Relaxed surfaces of Ti4Al2Bi (P4/nmm)

Miller indices refer to the conventional cell with roughly a = 4.0 Å, c = 15.4 Å. A slab's termination, or an adsorbate's site, needn't be the most stable one. Unless it was free, the lattice is the bulk crystal's, which may come from another functional.

A (001) slab with Al2BiTi2 beyond the crystal's formula (Al16Bi8Ti30), relaxed in r2SCAN:
54
Lattice="4.0357 0 0 0 8.0714 0 0 0 42.8743" pbc="T T F"
Bi 1.009 3.121 7.539
Ti 3.027 1.029 7.636
Bi 1.009 6.993 7.55
Ti 3.027 3.011 9.749
Ti 1.009 5.059 9.73
Ti 1.009 1.018 9.799
Ti 3.027 7.135 9.764
Al 1.009 3.049 11.742
Al 3.027 5.066 11.709
Al 1.009 7.074 11.745
Al 3.027 1.036 11.767
Ti 1.009 1.028 13.737
Ti 3.027 3.056 13.727
Ti 1.009 5.066 13.698
Ti 3.027 7.072 13.719
Al 3.027 1.017 15.711
Al 1.009 3.062 15.72
Al 3.027 5.063 15.708
Al 1.009 7.082 15.73
Ti 1.009 1.049 17.679
Ti 3.027 3.045 17.678
Ti 1.009 5.062 17.714
Ti 3.027 7.066 17.702
Bi 3.027 1.03 19.841
Bi 3.027 5.053 19.864
Ti 1.009 7.083 20.12
Ti 1.009 3.044 20.154
Ti 3.027 0.991 22.719
Ti 3.027 5.024 22.752
Bi 1.009 3.006 23.031
Bi 1.009 7.054 23.009
Ti 1.009 0.991 25.194
Ti 3.027 2.986 25.194
Ti 1.009 5.042 25.171
Ti 3.027 7.046 25.159
Al 3.027 5.026 27.143
Al 3.027 0.975 27.155
Al 1.009 3.017 27.163
Al 1.009 7.046 27.166
Ti 3.027 3.012 29.137
Ti 1.009 0.979 29.151
Ti 1.009 5.035 29.15
Ti 3.027 7.039 29.175
Al 3.027 0.979 31.127
Al 1.009 3.015 31.107
Al 3.027 5.026 31.133
Al 1.009 7.046 31.165
Ti 1.009 1.042 33.109
Ti 3.027 2.997 33.074
Ti 1.009 4.988 33.127
Ti 3.027 7.039 33.144
Ti 1.009 3.01 35.237
Bi 3.027 0.902 35.324
Bi 3.027 5.101 35.335

A (001) slab with Al2Bi3Ti2 beyond the crystal's formula (Al16Bi10Ti30), relaxed in r2SCAN:
56
Lattice="4.0357 0 0 0 8.0714 0 0 0 48.6401" pbc="T T F"
Bi 0.937 0.995 8.273
Ti 2.955 0.981 10.37
Bi 0.937 3.182 10.45
Bi 0.937 6.852 10.467
Ti 0.937 0.982 12.617
Ti 2.955 3.005 12.625
Ti 2.955 7.064 12.63
Ti 0.937 5.002 12.749
Al 2.955 0.995 14.621
Al 0.937 2.978 14.628
Al 2.955 5.029 14.623
Al 0.937 7.059 14.629
Ti 0.937 0.988 16.627
Ti 2.955 2.996 16.614
Ti 0.937 5.027 16.579
Ti 2.955 7.049 16.612
Al 2.955 0.991 18.597
Al 0.937 3.004 18.603
Al 2.955 5.034 18.589
Al 0.937 7.033 18.614
Ti 0.937 0.994 20.582
Ti 2.955 3.017 20.562
Ti 0.937 5.003 20.577
Ti 2.955 7.049 20.586
Bi 2.955 1.002 22.728
Bi 2.955 5.023 22.743
Ti 0.937 3.004 23.041
Ti 0.937 7.048 23.003
Ti 2.955 1.032 25.594
Ti 2.955 5.061 25.637
Bi 0.937 3.033 25.908
Bi 0.937 7.086 25.897
Ti 0.937 1.02 28.076
Ti 2.955 3.044 28.054
Ti 0.937 5.059 28.052
Ti 2.955 7.106 28.061
Al 2.955 1.034 30.036
Al 0.937 3.045 30.041
Al 2.955 5.076 30.025
Al 0.937 7.075 30.05
Ti 0.937 1.041 32.026
Ti 2.955 3.051 32.014
Ti 0.937 5.058 32.027
Ti 2.955 7.081 32.061
Al 2.955 1.048 34.012
Al 0.937 3.056 34.021
Al 2.955 5.038 34.014
Al 0.937 7.091 34.018
Ti 2.955 7.064 35.893
Ti 0.937 1.054 36.014
Ti 2.955 3.044 36.025
Ti 0.937 5.066 36.018
Bi 2.955 0.841 38.176
Bi 2.955 5.243 38.193
Ti 0.937 3.042 38.272
Bi 2.955 3.055 40.368
